Relaxed surfaces of Cs8FS4H7Se3 (Pm)

Miller indices refer to the conventional cell with roughly a = 8.3 Å, b = 9.0 Å, c = 8.3 Å, beta = 90.2°. A slab's termination, or an adsorbate's site, needn't be the most stable one. Unless it was free, the lattice is the bulk crystal's, which may come from another functional.

A (112) slab (32 Cs, 4 F, 28 H, 16 S and 12 Se atoms), relaxed in r2SCAN+rVV10 with the first 38 atoms held:
92
Lattice="12.2897 0 0 0.9779 14.8014 0 0 0 28.7072" pbc="T T F"
Cs 1.516 1.234 11.716
Cs 2.044 8.677 11.788
S 8.541 12.353 11.791
Cs 7.776 1.32 11.928
Se 1.83 4.984 11.895
Cs 8.198 8.602 11.911
S 2.348 12.374 11.854
H 7.341 5.601 12.21
H 7.624 13.205 12.309
H 4.65 0.979 12.362
H 2.397 11.573 12.946
F 6.124 6.665 12.993
H 12.759 14.039 13.031
H 1.864 4.122 13.107
H 12.215 6.678 13.077
Cs 5.053 3.937 13.54
Se 4.678 0.125 13.574
Se 10.779 0.145 13.629
Cs 11 3.784 13.59
S 11.298 7.531 13.592
Cs 5.464 11.291 13.551
Cs 11.601 11.203 13.666
S 2.621 9.867 15.041
Cs 8.159 6.311 15.142
S 1.917 2.629 15.217
Cs 8.688 13.754 15.213
S 8.014 2.65 15.279
Se 8.473 10.061 15.32
Cs 2.551 13.679 15.337
Cs 2.13 6.397 15.353
H 1.694 10.678 15.635
H 0.999 3.48 15.734
H 11.293 6.056 15.787
H 8.063 1.849 16.371
F 12.768 11.742 16.418
H 6.134 4.315 16.456
H 8.507 9.199 16.532
H 6.569 11.755 16.503
H 3.238 14.635 7.306
H 2.21 7.244 7.417
S 2.442 14.393 8.36
Se 8.449 14.672 8.378
Cs 7.683 3.562 8.484
S 7.957 7.125 8.533
Cs 2.12 10.846 8.47
Cs 8.255 10.912 8.454
Cs 1.343 3.248 8.612
S 1.824 6.944 8.668
H 11.636 9.251 9.021
H 5.977 8.971 9.416
H 5.395 1.666 9.472
H 8.024 6.434 9.695
H 8.54 13.922 9.652
Cs 11.738 14.286 9.927
Cs 11.057 6.373 10.134
Se 11.283 10.188 10.098
Cs 5.35 13.621 10.075
S 4.658 2.554 10.179
Se 5.148 9.944 10.158
F 11.534 2.295 10.274
Cs 4.949 6.212 10.264
S 8.287 4.749 11.721
Cs 4.883 1.457 16.914
Cs 11.749 9.029 16.915
Cs 11.196 1.508 16.952
Se 11.36 5.22 17.02
Cs 5.372 8.887 16.986
S 5.642 12.602 17.018
Se 5.158 5.23 17.095
Cs 2.482 11.211 18.537
S 8.346 0.012 18.556
Cs 2.187 3.796 18.629
S 8.499 7.637 18.71
Cs 8.13 3.74 18.832
S 2.448 7.448 18.84
Cs 8.79 11.341 18.768
Se 1.805 0.043 18.962
H 7.393 0.868 19.016
H 5.648 11.152 19.189
F 5.933 2.004 19.513
H 7.85 8.556 19.46
H 1.041 1.13 19.604
H 2.299 8.249 19.911
S 11.402 3.15 20.295
Cs 5.504 6.845 20.347
Cs 11.517 6.807 20.261
Cs 6.108 14.229 20.301
Se 5.708 10.441 20.487
Se 11.903 10.593 20.459
Cs 11.943 14.328 20.747
H 10.909 10.328 21.505
H 11.77 2.901 21.563

A (112) slab (32 Cs, 4 F, 28 H, 16 S and 12 Se atoms), relaxed in r2SCAN+rVV10 with the first 35 atoms held:
92
Lattice="12.2897 0 0 0.9779 14.8014 0 0 0 30.6742" pbc="T T F"
H 8.044 6.496 12.845
F 11.771 1.587 12.892
H 6.115 8.962 12.93
H 5.572 1.601 12.977
H 8.488 13.846 13.006
Cs 11.678 13.662 13.439
S 4.655 2.454 13.491
Cs 11.111 6.213 13.45
Se 11.302 9.849 13.473
Se 5.113 9.869 13.528
Cs 5.334 13.508 13.489
Cs 4.958 6.126 13.565
S 8.267 4.79 14.94
Cs 1.516 1.234 15.041
Cs 2.044 8.677 15.112
S 8.541 12.353 15.116
Se 1.83 4.984 15.219
Cs 8.198 8.602 15.236
S 2.348 12.374 15.178
Cs 7.776 1.32 15.253
H 7.341 5.601 15.534
H 7.624 13.205 15.633
H 4.65 0.979 15.686
F 6.124 6.665 16.317
H 2.397 11.573 16.27
H 1.864 4.122 16.431
H 12.215 6.678 16.402
H 12.759 14.039 16.355
Se 4.678 0.125 16.899
Cs 11 3.784 16.915
Cs 5.053 3.937 16.865
S 11.298 7.531 16.917
Cs 5.464 11.291 16.876
Se 10.779 0.145 16.954
Cs 11.601 11.203 16.991
Se 1.663 9.174 8.165
Cs 1.594 5.497 8.258
S 1.369 1.81 8.424
Cs 2.548 12.814 8.458
H 5.179 5.159 8.763
H 11.647 3.692 9.34
H 12.132 11.203 9.414
H 1.775 8.562 9.508
H 1.428 1.112 9.584
Cs 4.397 1.161 10.015
Se 10.734 4.668 9.967
Cs 10.975 8.33 9.992
Cs 4.82 8.734 10.002
Cs 10.754 0.864 10.149
Se 4.601 4.801 10.064
F 4.419 11.571 10.075
S 11.332 12.032 10.122
Cs 7.66 3.785 11.563
Cs 8.233 11.076 11.717
S 2.612 14.442 11.669
Cs 1.484 3.469 11.776
S 1.873 7.186 11.806
S 7.964 7.381 11.82
Cs 2.182 10.985 11.756
Se 8.459 14.753 11.824
H 0.72 0.518 12.171
H 11.373 10.656 12.22
H 0.959 8.08 12.252
Cs 8.129 6.32 18.342
Cs 2.645 13.709 18.546
S 1.897 2.505 18.597
S 8.039 2.702 18.621
S 2.457 9.863 18.595
Se 8.249 9.958 18.592
Cs 8.864 13.665 18.574
Cs 2.186 6.231 18.718
H 11.246 6.025 19.133
H 1.167 3.36 19.348
H 3.141 10.697 19.403
H 6.48 11.806 19.698
H 6.183 4.403 19.77
H 7.933 2.29 19.901
F 10.886 11.973 19.92
H 8.321 9.478 19.987
Cs 4.927 1.482 20.306
Cs 11.049 1.586 20.252
Cs 11.466 9.155 20.268
Se 11.454 5.271 20.39
S 5.585 12.564 20.373
Se 5.215 5.224 20.526
Cs 5.395 8.941 20.694
Cs 8.913 12.001 21.908
S 8.117 0.902 21.952
Cs 8.355 4.754 22.179
S 8.539 8.383 22.228
H 7.878 0.701 23.26
H 8.122 8.554 23.495

A (10-1) slab (16 Cs, 2 F, 14 H, 8 S and 6 Se atoms), relaxed in r2SCAN+rVV10 with the first 19 atoms held:
46
Lattice="9.0357 0 0 0 11.724 0 0 0 27.3123" pbc="T T F"
Cs 2.203 2.745 12.094
Cs 6.833 2.745 12.094
S 0 5.748 12.146
Se 4.518 5.734 12.161
Cs 2.192 8.62 12.155
Cs 6.844 8.62 12.155
Se 4.518 11.56 12.156
H 4.518 6.752 13.24
H 0 3.753 14.072
H 4.518 9.547 14.117
S 0 9.003 14.879
Se 0 2.714 15.124
S 4.518 2.877 15.065
Cs 2.112 5.804 15.143
Cs 6.924 5.804 15.143
S 4.518 8.624 15.108
Cs 2.326 11.621 15.137
Cs 6.71 11.621 15.137
H 0 8.007 15.817
H 0 9.245 7.898
H 4.518 3.069 8.029
S 0 3.118 9.093
Cs 2.32 5.779 9.149
Cs 6.716 5.779 9.149
Se 0 8.643 9.237
Cs 2.097 0.058 9.316
Cs 6.939 0.058 9.316
S 4.518 8.801 9.338
S 4.518 2.854 9.357
H 0 2.193 10.084
H 4.518 7.868 10.317
H 0 4.842 11.132
H 4.518 10.515 11.081
F 0 0.746 11.328
H 4.518 1.948 16.049
H 0 10.827 16.902
H 4.518 4.833 17.001
F 0 6.755 17.098
Cs 2.149 8.62 17.906
Cs 6.886 8.62 17.906
Cs 2.239 2.705 17.979
Cs 6.796 2.705 17.979
S 0 11.593 18.017
Se 4.518 11.548 18.078
Se 4.518 5.615 18.257
H 4.518 0.406 19.427

A (011) slab (16 Cs, 2 F, 14 H, 8 S and 6 Se atoms), relaxed in r2SCAN+rVV10 with the first 23 atoms held:
46
Lattice="8.3302 0 0 -0.0282 12.2546 0 0 0 27.747" pbc="T T F"
Cs 0.055 5.088 12.169
Cs 4.234 11.181 12.249
S 6.364 1.986 12.344
Cs 4.281 5.115 12.317
S 6.309 8.106 12.336
Se 2.201 1.998 12.357
H 5.01 2.02 12.381
H 0.751 8.136 12.369
Se 2.229 8.128 12.361
Cs 0.068 11.188 12.439
H 6.236 9.02 13.334
H 2.151 3.002 13.453
H 6.371 3.772 14.294
H 3.426 4.716 15.324
S 5.906 10.838 15.318
H 7.273 10.864 15.347
Cs 0.055 1.541 15.419
S 2.073 4.748 15.358
Se 6.329 4.774 15.387
Cs 4.234 7.751 15.392
Cs 0.068 7.939 15.415
F 0.738 10.901 15.387
Cs 4.281 1.686 15.459
H 6.433 11.03 7.849
H 3.454 11.432 9.138
H 7.296 5.206 9.2
S 5.945 5.308 9.207
Cs 4.294 2.146 9.3
Cs 0.117 2.355 9.333
Cs 0.132 7.983 9.316
S 2.116 11.448 9.331
Se 6.367 11.403 9.267
Cs 4.257 8.404 9.355
F 0.964 5.166 9.548
Cs 0.08 10.742 18.139
Cs 0.147 4.663 18.327
S 6.399 1.583 18.393
Cs 4.295 4.56 18.447
S 6.403 7.605 18.386
Se 2.259 7.737 18.404
H 0.817 1.51 18.631
Se 2.292 1.466 18.574
H 5.065 7.646 18.574
Cs 4.459 10.78 18.577
H 6.446 1.615 19.736
H 1.891 8.138 19.765

A (001) slab (16 Cs, 2 F, 14 H, 8 S and 6 Se atoms), relaxed in r2SCAN+rVV10 with the first 18 atoms held:
46
Lattice="8.3302 0 0 0 9.0357 0 0 0 32.9993" pbc="T T F"
H 6.236 0 13.684
Cs 4.234 2.326 14.344
Cs 4.234 6.71 14.344
Cs 0.068 2.203 14.488
Cs 0.068 6.833 14.488
S 5.906 0 16.375
H 7.273 0 16.414
F 0.738 0 16.468
Se 2.172 4.518 16.498
H 4.982 4.518 16.531
S 6.336 4.518 16.48
H 2.122 4.518 17.985
Cs 0.027 2.112 18.447
Cs 0.027 6.924 18.447
Cs 4.253 2.192 18.575
Cs 4.253 6.844 18.575
H 6.342 4.518 19.125
H 3.398 4.518 20.522
Se 2.408 4.518 8.465
F 6.587 0 9.251
Cs 4.609 1.963 9.928
H 2.217 4.518 9.925
Cs 4.609 7.073 9.928
Cs 0.127 2.109 10.112
Cs 0.127 6.927 10.112
H 2.943 4.518 11.801
H 4.901 4.518 11.96
Se 6.373 4.518 11.975
Se 2.36 0 12.159
H 0.884 0 12.269
S 6.408 0 12.345
S 1.867 4.518 12.604
S 6.285 0 20.52
S 2.05 4.518 20.616
Se 6.246 4.518 20.605
H 0.678 0 20.656
Se 2.156 0 20.708
H 6.414 0 21.861
Cs 0.027 2.338 22.687
Cs 4.224 2.254 22.724
Cs 0.027 6.698 22.687
Cs 4.224 6.782 22.724
S 6.323 0 24.231
S 6.248 4.518 24.226
H 6.458 0 25.565
H 6.231 4.518 25.567

A (110) slab (16 Cs, 2 F, 14 H, 8 S and 6 Se atoms), relaxed in r2SCAN+rVV10 with the first 23 atoms held:
46
Lattice="8.2784 0 0 0.0284 12.2896 0 0 0 25.9333" pbc="T T F"
H 2.207 11.776 10.514
F 6.3 11.775 10.515
H 6.349 5.576 10.573
Cs 8.254 1.516 11.429
Cs 4.294 1.563 11.511
Cs 4.164 7.7 11.504
H 0.66 4.648 11.58
Se 2.143 4.673 11.553
S 6.293 4.659 11.568
Cs 0.116 7.776 11.619
Se 2.191 10.774 11.601
S 6.19 8.272 14.315
S 2.09 1.912 14.548
Se 6.297 1.835 14.632
H 7.784 1.865 14.599
Cs 4.294 4.967 14.649
S 2.144 8.009 14.601
H 3.497 8.055 14.551
Cs 0.116 10.999 14.591
Cs 8.254 5.053 14.69
Cs 4.164 11.12 14.657
H 6.224 7.345 15.32
H 2.038 0.995 15.543
S 6.127 1.615 8.081
Cs 0.099 4.317 8.339
H 3.478 1.409 8.352
Cs 4.169 4.521 8.438
S 2.128 7.502 8.52
H 7.806 7.543 8.485
Cs 8.24 10.849 8.524
S 2.152 1.34 8.632
Se 6.324 7.54 8.575
Cs 4.344 10.699 8.581
H 6.189 0.852 9.197
H 2.036 6.649 9.564
F 6.264 6.157 16.644
H 6.359 12.09 16.58
H 2.18 5.765 16.73
Cs 8.272 8.114 17.448
Cs 4.283 8.152 17.543
Cs 4.149 1.96 17.592
Cs 0.069 2.03 17.689
S 6.273 11.364 17.716
H 0.657 11.273 17.821
Se 2.137 11.309 17.763
Se 2.143 5.122 18.053

A (11-1) slab (24 Cs, 3 F, 21 H, 12 S and 9 Se atoms), relaxed in r2SCAN+rVV10 with the first 33 atoms held:
69
Lattice="11.724 0 0 5.8253 10.7815 0 0 0 32.3449" pbc="T T F"
S 2.948 3.798 13.119
S 11.801 9.177 13.138
S 8.925 3.774 13.156
H 3.873 3.258 13.948
Cs 3.104 0.228 14.341
Cs 8.979 0.27 14.296
Cs 5.929 5.596 14.376
Cs 11.745 5.772 14.497
H 12.903 2.77 14.699
H 13.796 8.126 14.752
S 8.547 7.686 15.429
Se 5.99 2.173 15.615
Se 11.888 2.176 15.611
Se 14.835 7.552 15.633
H 9.542 7.174 16.215
H 4.972 1.585 16.52
Cs 8.979 4.15 16.822
Cs 11.745 9.312 16.801
Cs 3.104 4.126 16.878
Cs 5.929 9.494 16.913
H 6.88 6.519 17.221
F 10.852 6.504 17.244
H 2.177 1.106 17.254
S 8.847 0.589 18.049
S 3.1 0.565 18.085
S 5.976 5.968 18.067
H 9.772 0.049 18.878
Cs 8.979 7.843 19.225
Cs 11.827 2.387 19.305
Cs 14.828 7.8 19.27
Cs 5.92 2.563 19.426
H 12.903 10.342 19.629
H 7.971 4.917 19.681
S 8.672 7.011 8.354
H 9.731 6.44 8.97
Cs 11.523 8.844 9.186
Cs 8.786 3.63 9.263
H 2.589 0.96 9.735
Cs 5.9 9.01 9.688
H 6.98 6.061 9.822
S 8.534 0.045 10.169
Se 11.798 5.325 10.563
Se 8.902 10.778 10.729
Se 5.96 5.487 10.754
H 15.227 10.466 11.149
H 10.8 4.907 11.572
Cs 5.848 2.004 11.845
Cs 11.798 1.841 11.858
Cs 8.962 7.331 11.909
Cs 14.745 7.301 11.899
H 12.63 9.72 12.215
H 7.994 4.338 12.346
F 16.617 9.798 12.325
S 2.671 4.527 20.31
Se 6.085 9.674 20.614
Se 11.955 9.776 20.633
Se 8.942 4.441 20.7
H 3.594 3.97 21.142
Cs 5.808 6.034 21.588
H 5.151 9.146 21.634
Cs 3.102 0.985 21.695
Cs 11.816 6.277 21.949
H 12.786 3.387 22.027
Cs 9.185 0.831 22.079
F 4.827 3.31 22.279
H 13.906 8.537 22.351
S 12.056 2.906 23.061
S 14.868 7.93 23.081
Cs 3.131 4.556 24.087

A (111) slab (24 Cs, 3 F, 21 H, 12 S and 9 Se atoms), relaxed in r2SCAN+rVV10 with the first 35 atoms held:
69
Lattice="11.764 0 0 -5.8455 10.7706 0 0 0 32.2856" pbc="T T F"
H -4.853 9.003 12.435
S 0.076 8.566 13.108
S 8.858 3.138 13.173
S 5.914 8.504 13.204
H 9.862 2.643 13.937
H -0.919 8.066 13.879
Cs 5.862 4.951 14.26
Cs -0.015 5.106 14.415
Cs -2.896 10.443 14.488
Cs 3.046 10.426 14.494
H 6.92 2.059 14.837
H -3.994 7.478 14.784
S 0.227 1.729 15.346
Se -2.921 6.921 15.644
Se 5.862 1.497 15.703
Se 2.966 6.901 15.674
H 11.047 1.19 16.177
H 4.048 6.345 16.531
Cs -0.015 8.783 16.8
Cs 2.949 3.35 16.875
Cs 8.892 3.352 16.892
Cs 5.862 8.987 16.879
F 9.81 0.481 17.269
H 0.993 5.812 17.353
S 5.921 5.376 18.025
S -0.004 5.313 18.121
S -2.906 10.719 18.091
H 4.927 4.876 18.796
H -1.902 10.223 18.855
Cs -0.056 1.761 19.178
Cs 5.831 1.915 19.332
Cs -2.872 7.236 19.412
Cs 2.949 7.252 19.406
H 1.852 4.288 19.702
H -4.844 9.64 19.754
H 0.319 0.553 7.335
S 0.149 1.209 8.494
Cs 8.949 2.821 9.267
Cs 5.835 8.589 9.408
Cs 2.986 2.973 9.677
H 0.552 5.372 9.723
S 6.115 4.96 10.082
Se 2.764 10.161 10.535
Se -0.026 4.625 10.849
Se -2.934 10.252 10.803
H 1.535 9.49 10.978
H 5.347 4.551 11.122
H -1.833 9.612 11.561
Cs -2.854 6.626 11.783
Cs -0.205 1.1 11.862
Cs 5.85 1.455 11.943
Cs 3.005 6.613 11.896
F 4.022 3.792 12.401
S 0.292 9.326 20.263
Se 2.816 3.688 20.657
Se 8.863 3.713 20.763
Se 5.934 9.164 20.757
H -0.614 8.781 21.122
Cs 3.067 0.116 21.702
Cs -0.001 5.838 21.731
Cs 8.827 0.144 21.836
Cs 5.665 5.492 21.969
H 9.286 3.431 22.143
F -1.783 8.121 22.305
H 6.876 2.49 22.396
S 2.792 7.654 23.025
S 5.85 1.929 23.068
Cs -0.008 9.344 24.034
H 3.388 7.201 24.141

A (120) slab (24 Cs, 3 F, 21 H, 12 S and 9 Se atoms), relaxed in r2SCAN+rVV10 with the first 28 atoms held:
69
Lattice="8.2784 0 0 0.0568 18.9528 0 0 0 28.1924" pbc="T T F"
Cs 4.193 14.11 12.044
Cs 0.116 4.604 12.06
Cs 4.164 4.697 12.161
Cs 0.145 14.144 12.177
H 2.236 18.286 12.424
F 6.329 18.286 12.425
Se 6.325 7.548 13.109
S 2.118 7.648 13.055
H 7.812 7.587 13.087
Se 2.219 16.987 13.129
H 2.066 6.458 13.7
Cs 8.254 0.959 13.946
Cs 4.294 0.977 14.039
Cs 4.322 10.507 14.137
Cs 8.282 10.575 14.204
H 6.349 5.078 14.448
S 6.218 13.743 14.889
H 3.525 13.461 15.042
H 0.66 3.874 15.101
Se 2.143 3.906 15.084
S 6.293 3.888 15.094
S 2.172 13.401 15.074
H 6.252 12.541 15.54
Cs 4.164 6.787 16.015
Cs 0.145 16.234 16.031
Cs 0.116 6.822 16.148
Cs 4.193 16.327 16.133
F 6.3 10.963 16.396
H 2.032 6.587 8.089
H 1.772 15.188 8.175
Cs 6.927 4.087 8.293
Cs 4.002 12.618 8.423
Se 2.12 5.355 8.893
H 7.76 14.89 9.159
Se 6.309 15.127 9.243
S 2.2 15.369 9.437
F 6.374 6.072 9.984
Cs 4.31 8.06 10.208
Cs 8.3 8.208 10.163
Cs 4.376 18.011 10.248
H 6.546 12.227 10.328
Cs 8.297 18.042 10.269
H 3.417 1.924 10.935
S 6.152 2.12 10.887
H 0.744 11.206 10.924
S 6.198 11.122 11.023
Se 2.205 11.069 11.093
S 2.111 1.742 11.234
H 6.234 0.96 11.593
H 2.085 10.772 16.507
Se 6.284 0.28 17.091
H 7.743 0.143 17.274
S 2.219 0.281 17.272
Se 2.168 9.572 17.361
Cs 8.314 12.611 17.757
Cs 4.242 3.18 17.89
Cs 4.295 12.463 17.894
Cs 0.124 3.098 18.03
H 1.912 18.164 18.012
S 6.32 5.958 18.798
S 6.254 15.144 18.814
S 2.147 5.777 19.021
H 3.423 6.192 19.123
Se 2.216 15.257 19.109
H 0.78 15.576 19.133
Cs 4.462 17.845 19.831
H 5.63 6.171 19.931
H 6.853 15.298 20.006
Cs 0.227 8.247 20.057

A (021) slab (24 Cs, 3 F, 21 H, 12 S and 9 Se atoms), relaxed in r2SCAN+rVV10 with the first 27 atoms held:
69
Lattice="8.3302 0 0 -0.0564 18.8618 0 0 0 28.2383" pbc="T T F"
Cs 4.206 16.352 12.038
Cs 0.068 7.043 12.117
Cs 4.234 6.857 12.156
Cs 0.04 16.42 12.215
H 6.371 2.737 12.404
S 2.073 4.005 13.096
H 3.426 3.963 13.073
Se 6.329 4.039 13.115
H 0.723 13.51 13.137
Se 2.201 13.5 13.131
S 6.28 13.471 13.115
H 6.208 14.659 13.763
Cs 0.027 10.562 13.934
Cs 4.253 10.635 14.065
Cs 0.055 0.99 14.192
Cs 4.281 1.14 14.182
Se 2.172 7.698 15.112
H 4.982 7.727 15.127
S 6.336 7.683 15.103
S 5.878 17.021 15.053
F 0.71 17.103 15.097
H 7.245 17.055 15.071
H 2.122 9.003 15.824
Cs 4.234 4.757 16.004
Cs 4.206 14.124 16.121
Cs 0.04 14.309 16.083
Cs 0.068 4.825 16.181
H 1.53 15.664 8.262
Cs 4.266 17.92 8.4
H 5.405 6.375 8.601
Cs 8.203 8.747 8.642
H 0.835 5.846 8.747
Se 6.207 15.159 8.994
Se 2.238 6.143 9.082
H 7.626 15.528 9.102
S 6.425 5.878 9.324
S 2.1 15.374 9.444
Cs 4.239 3.376 10.085
Cs 0.101 3.237 10.196
Cs 4.135 12.637 10.18
Cs -0.018 12.585 10.342
Se 2.174 0.388 11.113
S 6.267 0.483 11.077
S 5.885 9.859 11.079
H 4.92 0.537 11.211
F 0.777 9.846 11.176
H 7.232 9.849 11.238
H 2.259 1.664 11.865
H 6.124 10.001 16.478
S 6.385 1.924 17.053
H 3.524 11.089 17.077
H 0.732 1.969 17.249
S 2.174 11.18 17.174
Se 6.252 11.265 17.238
Se 2.214 1.974 17.296
Cs -0.006 17.884 17.74
H 6.361 6.249 17.794
H 6.244 2.944 17.926
Cs 0.058 8.463 18.035
Cs 3.988 8.134 18.199
Cs 4.344 18.09 18.183
F 1.885 6.27 18.428
S 6.21 15.191 18.799
S 6.283 5.659 19.003
H 0.778 15.076 19.111
Se 2.201 15.444 19.061
Cs 4.068 12.649 19.8
Cs 1.077 4.211 19.883
H 6.864 14.895 19.934

A (210) slab (24 Cs, 3 F, 21 H, 12 S and 9 Se atoms), relaxed in r2SCAN+rVV10 with the first 30 atoms held:
69
Lattice="8.2784 0 0 0.0284 19.8989 0 0 0 29.7613" pbc="T T F"
H 2.207 11.376 12.664
Cs 8.282 13.588 12.909
Cs 0.116 3.686 12.998
Cs 4.164 3.821 13.024
Cs 4.322 13.659 12.973
H 2.066 6.153 13.201
S 6.19 1.006 13.575
S 2.144 0.843 13.928
H 3.497 0.872 13.867
Se 2.191 10.757 14.006
H 6.349 5.495 14.628
H 6.224 0.434 14.817
Cs 4.164 7.802 14.859
Cs 0.116 7.91 14.945
Cs 4.322 17.863 14.911
Cs 8.282 17.958 14.923
Se 2.143 4.937 15.838
S 2.118 14.925 15.755
H 7.812 14.896 15.818
H 0.66 4.922 15.871
S 6.293 4.929 15.857
Se 6.325 14.878 15.859
H 2.207 19.582 16.446
F 6.3 19.581 16.447
Cs 8.254 1.895 16.691
Cs 4.294 1.966 16.755
Cs 0.116 11.892 16.781
Cs 4.164 12.027 16.807
H 2.066 14.359 16.984
S 6.19 9.212 17.358
H 7.774 18.027 8.307
Se 6.302 17.986 8.44
S 2.099 17.906 8.624
Cs 0.092 15.053 9.064
Cs 4.203 15.228 9.152
H 2.067 17.347 9.857
H 3.518 12.352 10.14
S 6.196 12.43 10.061
S 2.178 12.379 10.335
H 6.363 16.982 10.874
Cs 4.218 19.239 10.937
Cs 0.083 19.334 11.005
Cs 8.272 9.769 11.182
Cs 4.362 9.647 11.268
H 6.245 11.99 11.345
S 2.148 6.593 11.936
H 7.812 6.614 12.049
Se 6.335 6.597 12.193
H 0.707 16.508 12.169
S 6.328 16.556 12.176
Se 2.183 16.498 12.301
F 6.36 11.085 13.018
H 3.515 9.167 17.632
S 2.162 9.135 17.701
Se 2.187 19.175 17.876
H 6.359 13.624 18.306
Cs 4.175 15.979 18.562
Cs 0.113 16.092 18.626
Cs 8.263 6.558 18.747
H 6.234 8.791 18.662
Cs 4.331 6.457 18.791
S 6.284 13.299 19.618
H 0.661 13.258 19.747
Se 2.142 13.258 19.712
H 2.19 8.129 20.106
F 6.282 8.14 20.202
Cs 8.277 10.24 20.528
Cs 4.301 10.303 20.57
Se 2.16 7.48 21.436
